Relaxed structures from a DFT study of these cases:
- Sb in place of one Ir atom in the top plane of the Ir(111) surface
- Sb in place of one Ir atom 2.2 Å below the Ir(111) surface
- Sb in place of one Ir atom 4.4 Å below the Ir(111) surface

They can include metastable forms, forms that only their symmetry keeps from distorting, and reference structures, such as a clean host or a free molecule. Many lattices were held, and may come from another functional. Learned potentials proposed many of the starting structures, and made any amorphous part.

A slab (53 Ir and 1 Sb atoms), relaxed in rev-vdW-DF2 with the first 18 atoms held:
54
Lattice="8.1915 0 0 -4.0958 7.0941 0 0 0 24.6" pbc="T T F"
Ir 1.365 0.788 5.5
Ir 4.096 0.788 5.5
Ir 6.826 0.788 5.5
Ir 0 3.153 5.5
Ir 2.731 3.153 5.5
Ir 5.461 3.153 5.5
Ir -1.365 5.518 5.5
Ir 1.365 5.518 5.5
Ir 4.096 5.518 5.5
Ir 0 0 7.73
Ir 2.731 0 7.73
Ir 5.461 0 7.73
Ir -1.365 2.365 7.73
Ir 1.365 2.365 7.73
Ir 4.096 2.365 7.73
Ir -2.73 4.729 7.73
Ir 0 4.729 7.73
Ir 2.73 4.729 7.73
Ir 0.002 1.574 9.933
Ir 2.73 1.576 9.939
Ir 5.459 1.574 9.934
Ir 1.369 3.94 9.934
Ir 4.093 3.94 9.934
Ir -2.732 6.309 9.934
Ir 0.001 6.309 9.934
Ir 2.73 6.306 9.937
Ir -1.365 3.941 9.969
Ir 1.361 0.786 12.171
Ir 4.1 0.786 12.171
Ir 6.826 0.793 12.169
Ir 0.003 3.151 12.169
Ir 2.73 3.157 12.171
Ir 5.457 3.151 12.17
Ir -1.366 5.521 12.169
Ir 1.361 5.515 12.169
Ir 4.099 5.515 12.169
Ir 0.013 0.007 14.392
Ir 2.73 0.025 14.392
Ir 5.447 0.008 14.392
Ir -1.366 2.374 14.375
Ir 1.387 2.351 14.392
Ir 4.072 2.351 14.392
Ir -2.723 4.724 14.374
Ir -0.009 4.724 14.374
Ir 2.73 4.713 14.392
Ir -0.034 1.568 16.564
Ir 5.494 1.567 16.564
Ir -1.365 3.941 16.556
Ir 1.356 3.974 16.564
Ir 4.104 3.974 16.564
Ir -2.755 6.281 16.563
Ir 0.024 6.281 16.563
Ir 2.73 6.306 16.581
Sb 2.73 1.576 17.448

A slab (53 Ir and 1 Sb atoms), relaxed in rev-vdW-DF2 with the first 18 atoms held:
54
Lattice="8.1915 0 0 -4.0958 7.0941 0 0 0 24.6" pbc="T T F"
Ir 1.365 0.788 5.5
Ir 4.096 0.788 5.5
Ir 6.826 0.788 5.5
Ir 0 3.153 5.5
Ir 2.731 3.153 5.5
Ir 5.461 3.153 5.5
Ir -1.365 5.518 5.5
Ir 1.365 5.518 5.5
Ir 4.096 5.518 5.5
Ir 0 0 7.73
Ir 2.731 0 7.73
Ir 5.461 0 7.73
Ir -1.365 2.365 7.73
Ir 1.365 2.365 7.73
Ir 4.096 2.365 7.73
Ir -2.73 4.729 7.73
Ir 0 4.729 7.73
Ir 2.73 4.729 7.73
Ir 0.001 1.577 9.929
Ir 2.729 1.577 9.929
Ir 5.461 1.579 9.938
Ir -1.364 3.941 9.94
Ir 1.365 3.94 9.929
Ir 4.095 3.941 9.94
Ir -2.731 6.307 9.94
Ir -0.003 6.304 9.938
Ir 2.733 6.304 9.939
Ir 4.077 0.799 12.144
Ir 6.844 0.799 12.145
Ir 1.365 5.497 12.144
Ir 1.365 0.786 12.178
Ir 5.461 3.147 12.179
Ir -0.001 3.154 12.178
Ir 2.732 3.154 12.178
Ir -1.361 5.52 12.179
Ir 4.09 5.52 12.179
Ir 0.017 0.001 14.399
Ir 2.711 0.001 14.399
Ir -1.355 2.38 14.399
Ir 1.365 2.365 14.414
Ir 4.085 2.38 14.399
Ir -2.73 4.729 14.416
Ir -0.008 4.713 14.399
Ir 2.738 4.713 14.399
Sb 5.46 0.001 14.488
Ir -0.051 1.547 16.593
Ir 2.781 1.547 16.592
Ir -1.326 3.918 16.587
Ir 4.055 3.918 16.587
Ir 1.365 4 16.593
Ir -2.731 6.352 16.587
Ir 5.46 1.649 16.668
Ir -0.063 6.27 16.668
Ir 2.791 6.27 16.668

A slab (53 Ir and 1 Sb atoms), relaxed in rev-vdW-DF2 with the first 18 atoms held:
54
Lattice="8.1915 0 0 -4.0958 7.0941 0 0 0 24.6" pbc="T T F"
Ir 1.365 0.788 5.5
Ir 4.096 0.788 5.5
Ir 6.826 0.788 5.5
Ir 0 3.153 5.5
Ir 2.731 3.153 5.5
Ir 5.461 3.153 5.5
Ir -1.365 5.518 5.5
Ir 1.365 5.518 5.5
Ir 4.096 5.518 5.5
Ir 0 0 7.73
Ir 2.731 0 7.73
Ir 5.461 0 7.73
Ir -1.365 2.365 7.73
Ir 1.365 2.365 7.73
Ir 4.096 2.365 7.73
Ir -2.73 4.729 7.73
Ir 0 4.729 7.73
Ir 2.73 4.729 7.73
Ir -0.001 1.576 9.948
Ir 5.462 1.576 9.948
Ir -1.365 3.918 9.909
Ir -2.751 6.318 9.91
Ir 0.02 6.317 9.909
Ir 2.731 6.307 9.948
Ir 2.731 1.575 9.953
Ir 1.365 3.942 9.953
Ir 4.097 3.942 9.953
Ir 1.354 0.812 12.197
Ir 4.107 0.812 12.197
Ir 6.826 0.789 12.199
Ir 0.015 3.131 12.197
Ir 5.446 3.132 12.197
Ir 2.731 3.153 12.188
Sb -1.365 5.518 12.193
Ir 1.391 5.516 12.197
Ir 4.07 5.516 12.197
Ir -1.365 2.368 14.417
Ir 1.371 2.368 14.429
Ir 4.091 2.368 14.429
Ir 2.731 4.724 14.429
Ir -4.093 7.093 14.417
Ir 1.363 7.093 14.417
Ir 2.731 0.017 14.486
Ir 0.015 4.721 14.486
Ir 5.447 4.721 14.486
Ir 0.002 1.577 16.606
Ir 2.732 1.603 16.645
Ir 5.462 1.577 16.606
Ir -1.364 3.93 16.632
Ir 1.39 3.927 16.645
Ir 4.073 3.928 16.645
Ir -2.739 6.312 16.632
Ir 0.01 6.311 16.631
Ir 2.731 6.305 16.606
